Relaxed structures: P4/nmm ZrSiSe(001) on I-43d Bi4Ge3O12(100)

8 cells of ZrSiSe(001) on 1 of Bi4Ge3O12(100), with [1-10] along [001]; the film is strained by +2.5% and +2.5% in the plane and −2.8% along its normal. The learned potential PET-MAD placed the film on the substrate, for up to three pairs of terminations. DFT then relaxed up to 6 Å on each side of the interface, with the rest of the substrate held and the rest of the film rigid, and the same atoms of each slab alone.

The interface (28 Bi, 21 Ge, 84 O, 32 Se, 32 Si and 32 Zr atoms), relaxed in r2SCAN+rVV10:
229
Lattice="10.468 0 0 0 10.468 0 0 0 50.4" pbc="T T F"
O 9.669 2.538 6.951
Ge 9.348 2.388 8.541
O 3.256 8.94 9.097
O 8.295 1.269 9.336
O 1.528 1.192 9.536
Bi 6.042 0.765 9.592
Bi 9.123 9.409 9.576
O 10.043 3.359 9.842
O 5.936 2.961 9.919
O 7.115 9.294 10.01
Ge 2.521 10.261 9.971
O 9.264 7.376 10.227
O 4.109 5.184 10.306
Bi 1.587 3.169 10.514
O 1.283 5.752 10.569
Bi 3.125 7.117 10.583
O 3.936 0.549 10.789
O 1.407 9.272 10.936
Ge 5.176 4.006 11.052
Ge 10.341 6.527 11.273
O 9.271 10.016 11.618
O 6.51 0.928 11.707
O 6.502 4.785 11.974
Bi 8.541 3.481 12.073
O 9.123 5.561 12.113
Bi 7.015 6.954 12.084
O 4.261 3.139 12.333
O 0.398 3.256 12.426
O 4.772 7.237 12.427
Ge 7.817 0.037 12.485
O 0.577 7.413 12.643
Bi 4.319 0.967 12.877
O 2.165 1.359 12.952
Bi 0.817 9.573 12.964
O 2.978 9.214 13.208
O 7.204 9.113 13.364
O 8.497 1.341 13.455
Ge 1.306 2.617 13.814
Ge 3.906 7.881 13.825
O 8.594 3.926 14.212
O 7.108 6.542 14.212
O 2.214 3.925 14.552
O 3.02 6.543 14.552
Bi 4.357 4.357 14.687
Bi 0.877 6.111 14.687
O 0.403 1.874 15.118
O 4.491 2.214 15.118
Ge 7.851 5.234 15.118
O 0.743 8.254 15.118
O 4.831 8.594 15.118
Bi 8.728 1.74 15.549
Bi 6.974 8.728 15.549
O 6.542 0.403 15.684
O 9.16 10.065 15.684
O 6.543 4.491 16.024
O 9.159 5.976 16.024
Ge 5.234 1.308 16.427
Ge 0 9.159 16.427
O 3.925 4.491 16.829
O 1.309 5.976 16.829
O 3.926 0.403 17.169
O 1.308 10.065 17.169
Bi 1.74 1.74 17.304
Bi 3.494 8.728 17.304
O 10.065 1.874 17.735
O 5.976 2.214 17.735
Ge 2.617 5.234 17.735
O 9.725 8.254 17.735
O 5.637 8.594 17.735
Bi 6.111 4.357 18.166
Bi 9.591 6.111 18.166
O 8.254 3.925 18.301
O 7.448 6.543 18.301
O 1.874 3.926 18.641
O 3.36 6.542 18.641
Ge 9.159 2.617 19.044
Ge 6.543 7.851 19.044
O 1.874 1.308 19.446
O 3.36 9.16 19.446
O 8.254 1.309 19.786
O 7.448 9.159 19.786
Bi 6.111 0.877 19.921
Bi 9.591 9.591 19.921
Ge 2.617 0 20.352
O 5.976 3.02 20.352
O 10.065 3.36 20.352
O 5.637 7.108 20.352
O 9.725 7.448 20.352
Bi 1.74 3.494 20.783
Bi 3.494 6.974 20.783
O 3.926 4.831 20.918
O 1.308 5.637 20.918
O 3.928 0.783 21.239
O 1.252 9.8 21.226
Ge 0.002 6.544 21.618
Ge 5.271 3.956 21.659
O 6.529 0.801 22.066
O 9.092 9.638 22.054
O 6.635 4.876 22.231
O 9.245 5.71 22.536
Bi 8.797 3.593 22.631
Bi 6.915 6.996 22.68
O 4.795 7.166 22.921
O 0.846 7.413 22.902
Ge 7.838 0.009 22.961
O 4.643 3.122 23.091
O 0.511 3.613 23.128
O 2.97 9.134 23.216
Bi 4.463 0.942 23.347
Bi 0.934 9.799 23.383
O 2.226 1.384 23.475
O 8.798 1.331 23.655
O 6.936 9.188 23.783
Ge 3.882 7.993 24.182
Ge 1.389 2.666 24.363
Bi 0.873 6.176 24.695
O 8.505 4.059 24.834
O 6.523 6.189 24.756
O 3.134 6.506 24.881
O 2.45 3.881 25.09
O 6.504 1.045 25.267
Bi 4.381 4.733 25.272
O 9.111 6.864 25.285
O 0.907 8.255 25.325
O 4.492 8.973 25.438
O 0.407 1.895 25.534
Ge 7.91 5.543 25.647
O 8.961 9.806 25.646
Bi 8.704 1.743 25.796
Bi 6.491 9.541 25.934
Ge 9.795 8.38 26.12
O 7.527 5.197 27.275
O 10.047 7.746 27.658
Se 4.721 5.136 28.454
Se 2.295 2.529 28.601
Se 10.247 5.029 28.621
Se 2.367 7.813 28.638
Se 4.899 10.432 28.613
Se 10.117 0.077 28.689
Se 7.468 2.459 28.668
Se 7.362 7.904 28.719
Zr 7.531 5.187 29.405
Zr 4.86 2.543 29.715
Zr 2.256 5.166 29.714
Zr 4.851 7.824 29.735
Zr 10.132 7.813 29.651
Zr 2.272 10.416 29.725
Zr 10.153 2.561 29.752
Zr 7.496 10.425 29.787
Si 3.582 1.256 31.837
Si 3.579 3.877 31.836
Si 6.211 3.897 31.786
Si 8.786 3.895 31.808
Si 0.964 6.494 31.842
Si 3.578 6.478 31.846
Si 6.205 6.464 31.794
Si 8.798 6.473 31.788
Si 0.96 9.105 31.848
Si 3.578 9.115 31.85
Si 0.973 1.257 31.858
Si 6.184 1.27 31.856
Si 8.815 1.264 31.874
Si 0.981 3.87 31.856
Si 6.179 9.107 31.863
Si 8.825 9.101 31.857
Zr 2.273 2.566 33.992
Zr 7.507 2.566 33.992
Zr 4.89 5.183 33.992
Zr 10.124 5.183 33.992
Zr 2.273 7.8 33.992
Zr 7.507 7.8 33.992
Zr 4.89 10.417 33.992
Zr 10.124 10.417 33.992
Se 4.889 2.566 34.973
Se 10.123 2.566 34.973
Se 2.272 5.183 34.973
Se 7.506 5.183 34.973
Se 4.889 7.8 34.973
Se 10.123 7.8 34.973
Se 2.272 10.417 34.973
Se 7.506 10.417 34.973
Se 2.271 2.566 37.035
Se 7.505 2.566 37.035
Se 4.888 5.183 37.035
Se 10.122 5.183 37.035
Se 2.271 7.8 37.035
Se 7.505 7.8 37.035
Se 4.888 10.416 37.035
Se 10.122 10.416 37.035
Zr 4.889 2.565 38.015
Zr 10.123 2.565 38.015
Zr 2.272 5.182 38.015
Zr 7.506 5.182 38.015
Zr 4.889 7.799 38.015
Zr 10.123 7.799 38.015
Zr 2.272 10.416 38.015
Zr 7.506 10.416 38.015
Si 0.962 1.257 40.153
Si 3.581 1.26 40.151
Si 6.196 1.257 40.153
Si 8.815 1.26 40.151
Si 0.964 3.877 40.151
Si 3.579 3.874 40.153
Si 6.198 3.877 40.151
Si 8.813 3.874 40.153
Si 0.962 6.491 40.153
Si 3.581 6.494 40.151
Si 6.196 6.491 40.153
Si 8.815 6.494 40.151
Si 0.964 9.111 40.151
Si 3.579 9.108 40.153
Si 6.198 9.111 40.151
Si 8.813 9.108 40.153
Zr 2.271 2.568 42.284
Zr 7.505 2.568 42.284
Zr 4.888 5.185 42.284
Zr 10.122 5.185 42.284
Zr 2.271 7.802 42.284
Zr 7.505 7.802 42.284
Zr 4.888 10.419 42.284
Zr 10.122 10.419 42.284
Se 4.887 2.568 43.36
Se 10.121 2.568 43.36
Se 2.27 5.185 43.36
Se 7.504 5.185 43.36
Se 4.887 7.802 43.36
Se 10.121 7.802 43.36
Se 2.27 10.419 43.36
Se 7.504 10.419 43.36

The strained slab of P4/nmm ZrSiSe(001) alone (32 Se, 32 Si and 32 Zr atoms), relaxed in r2SCAN+rVV10:
96
Lattice="10.468 0 0 0 10.468 0 0 0 28" pbc="T T F"
Se 4.958 0.021 6.623
Se 10.193 0.021 6.623
Se 2.341 2.638 6.623
Se 7.575 2.638 6.623
Se 4.958 5.255 6.623
Se 10.192 5.254 6.623
Se 2.341 7.872 6.623
Se 7.575 7.872 6.623
Zr 2.341 0.021 7.713
Zr 7.575 0.021 7.713
Zr 4.958 2.638 7.713
Zr 10.192 2.638 7.713
Zr 2.341 5.255 7.713
Zr 7.575 5.255 7.713
Zr 4.958 7.872 7.713
Zr 10.192 7.872 7.712
Si 1.033 1.329 9.84
Si 3.651 1.329 9.839
Si 6.267 1.329 9.839
Si 8.884 1.328 9.839
Si 1.033 3.946 9.839
Si 3.65 3.946 9.839
Si 6.267 3.946 9.839
Si 8.884 3.946 9.84
Si 1.033 6.563 9.839
Si 3.65 6.562 9.839
Si 6.267 6.563 9.84
Si 8.884 6.562 9.839
Si 1.033 9.179 9.839
Si 3.65 9.18 9.84
Si 6.267 9.18 9.839
Si 8.884 9.18 9.839
Zr 4.959 0.02 11.992
Zr 10.193 0.02 11.992
Zr 2.342 2.637 11.992
Zr 7.576 2.637 11.992
Zr 4.959 5.254 11.992
Zr 10.193 5.254 11.992
Zr 2.342 7.871 11.992
Zr 7.576 7.871 11.992
Se 2.342 0.02 12.972
Se 7.576 0.02 12.972
Se 4.959 2.637 12.972
Se 10.193 2.637 12.972
Se 2.342 5.254 12.972
Se 7.576 5.254 12.972
Se 4.959 7.871 12.972
Se 10.193 7.871 12.972
Se 4.958 0.02 15.035
Se 10.192 0.02 15.035
Se 2.341 2.637 15.035
Se 7.575 2.637 15.035
Se 4.958 5.254 15.035
Se 10.192 5.254 15.035
Se 2.341 7.871 15.035
Se 7.575 7.871 15.035
Zr 2.341 0.019 16.014
Zr 7.575 0.019 16.014
Zr 4.958 2.636 16.014
Zr 10.192 2.636 16.014
Zr 2.341 5.253 16.014
Zr 7.575 5.253 16.014
Zr 4.958 7.87 16.014
Zr 10.192 7.87 16.014
Si 1.032 1.328 18.152
Si 3.65 1.331 18.15
Si 6.266 1.328 18.152
Si 8.884 1.331 18.15
Si 1.033 3.948 18.15
Si 3.648 3.945 18.152
Si 6.267 3.948 18.15
Si 8.882 3.945 18.152
Si 1.032 6.562 18.152
Si 3.65 6.565 18.15
Si 6.266 6.562 18.152
Si 8.884 6.565 18.15
Si 1.033 9.182 18.15
Si 3.648 9.179 18.152
Si 6.267 9.182 18.15
Si 8.882 9.179 18.152
Zr 4.958 0.022 20.283
Zr 10.192 0.022 20.283
Zr 2.341 2.639 20.283
Zr 7.575 2.639 20.283
Zr 4.958 5.256 20.283
Zr 10.192 5.256 20.283
Zr 2.341 7.873 20.283
Zr 7.575 7.873 20.283
Se 2.339 0.022 21.359
Se 7.573 0.022 21.359
Se 4.956 2.639 21.359
Se 10.19 2.639 21.359
Se 2.339 5.256 21.359
Se 7.573 5.256 21.359
Se 4.956 7.873 21.359
Se 10.19 7.873 21.359
